Relaxed surfaces of La3VO7 (Cm)

Miller indices refer to the conventional cell with roughly a = 7.5 Å, b = 11.1 Å, c = 3.9 Å, beta = 91.5°. A slab's termination, or an adsorbate's site, needn't be the most stable one. Unless it was free, the lattice is the bulk crystal's, which may come from another functional.

A (110) slab (12 La, 28 O and 4 V atoms), relaxed in r2SCAN with the first 20 atoms held:
44
Lattice="6.6303 0 0 -0.0028 8.0262 0 0 0 27.9668" pbc="T T F"
O 5.471 1.973 11.938
O 5.469 5.986 11.938
La 3.199 1.981 12.358
La 3.198 5.994 12.358
La 6.576 3.973 12.834
La 6.575 7.987 12.834
O 1.187 1.973 13.532
O 1.186 5.987 13.532
O 4.19 3.993 13.983
O 4.188 8.007 13.983
O 6.387 3.994 15.476
O 6.386 8.007 15.476
V 4.623 0.245 15.712
V 4.622 4.259 15.712
La 1.634 1.983 15.799
La 1.633 5.996 15.799
O 4.525 1.911 15.855
O 4.524 5.924 15.855
O 2.721 3.981 16.263
O 2.72 7.994 16.263
O 1.369 0.524 8.498
O 4.082 7.649 8.873
O 0.682 3.643 9.138
O 3.842 4.423 9.259
V 2.641 0.324 9.535
La 5.704 1.747 9.53
La 5.826 6.051 9.567
V 2.185 4.326 9.741
O 3.227 1.928 9.85
O 1.743 5.947 9.777
O 6.343 7.964 10.432
O 2.395 7.994 11.3
O 2.136 3.987 11.476
O 4.818 3.944 17.567
O 4.869 7.981 17.664
O 1.23 1.794 18.005
O 1.221 6.155 18.004
La 5.655 2.139 18.726
La 5.647 5.786 18.708
La 2.709 7.982 18.754
La 2.357 3.962 18.995
O 3.57 1.983 19.636
O 3.572 5.947 19.624
O 0.149 3.966 19.66

A (010) slab (6 La, 14 O and 2 V atoms), relaxed in r2SCAN with the first 8 atoms held:
22
Lattice="4.0131 0 0 0.0046 7.4506 0 0 0 25.9706" pbc="T T F"
O 0.036 2.355 11.505
O 0.023 5.065 11.571
O 2.04 0.026 11.661
La 2.033 2.127 12.666
La 2.036 5.853 13.305
O 2.042 3.751 14.309
O 0.021 1.34 14.399
O 0.038 6.08 14.465
La 1.948 2.514 8.193
O 1.976 0.349 8.693
O 0.053 4.723 8.929
O 3.967 2.161 9.012
La 4.015 7.331 9.979
O 2.074 3.596 10.395
V 3.81 3.854 10.399
V 3.808 0.128 15.571
O 2.077 7.321 15.576
La 4.013 3.606 15.992
O 0.05 0.998 17.042
O 3.969 5.887 16.959
O 1.978 4.074 17.278
La 1.95 6.239 17.778

A (110) slab (6 La, 14 O and 2 V atoms), relaxed in r2SCAN with the first 9 atoms held:
22
Lattice="4.0131 0 0 0.0023 6.6303 0 0 0 26.4741" pbc="T T F"
La 2.036 0.755 10.865
La 0.044 4.134 11.341
O 2.045 5.374 12.039
O 0.023 1.747 12.491
O 0.023 3.945 13.983
V 3.772 2.179 14.219
La 2.036 5.821 14.306
O 2.106 2.082 14.362
O 0.036 0.279 14.77
O 0.056 1.748 7.471
O 0.001 5.035 7.55
La 2.061 2.906 7.785
V 3.963 6.599 8.207
O 2.089 0.36 8.352
O 2.049 3.084 9.987
O 0.036 6.364 10.023
O 0.082 2.376 16.045
O 2.06 5.365 16.451
La 2.058 3.231 17.45
La 0.055 6.514 17.453
O 2.062 1.016 18.121
O 0.06 4.298 18.241

A (021) slab (12 La, 28 O and 4 V atoms), relaxed in r2SCAN with the first 18 atoms held:
44
Lattice="7.7514 0 0 -4.1683 6.5325 0 0 0 27.7059" pbc="T T F"
O 7.686 0.005 11.845
O -1.882 3.75 11.832
O -0.539 6.105 11.882
V -0.234 4.201 12.403
La 3.222 4.303 12.431
La 5.697 1.231 12.632
La 1.882 0.789 12.809
O 3.6 2.244 13.408
O -0.002 2.719 13.4
O 1.247 5.125 13.373
O -1.368 5.018 14.298
O 1.55 0.71 15.121
O 5.607 1.143 15.083
O 3.79 4.888 15.07
V -2.313 5.338 15.641
La 1.143 5.44 15.67
La 3.618 2.368 15.87
La -0.196 1.926 16.048
O 3.106 2.471 8.1
O 0.303 2.463 8.647
O 1.61 4.796 8.728
O -2.207 5.438 8.795
V 1.902 3.083 9.133
La 5.235 3.219 9.129
La 0.148 0.239 9.496
La -0.209 6.167 9.584
O 5.641 1.162 10.168
O 3.417 3.902 10.247
O 2.011 1.537 10.395
O 0.708 3.892 11.085
O -0.83 6.225 16.635
O -2.105 3.814 16.679
O 1.536 3.395 16.751
O -3.396 6.187 17.492
O -0.679 1.804 18.372
O 3.546 2.214 18.413
O 1.646 6.045 18.488
La 3.197 0.014 18.878
V 3.454 6.473 18.884
La 5.473 3.29 19.049
La 1.568 3.63 19.09
O 3.585 4.855 19.702
O -0.479 4.487 19.792
O 1.079 0.759 19.878
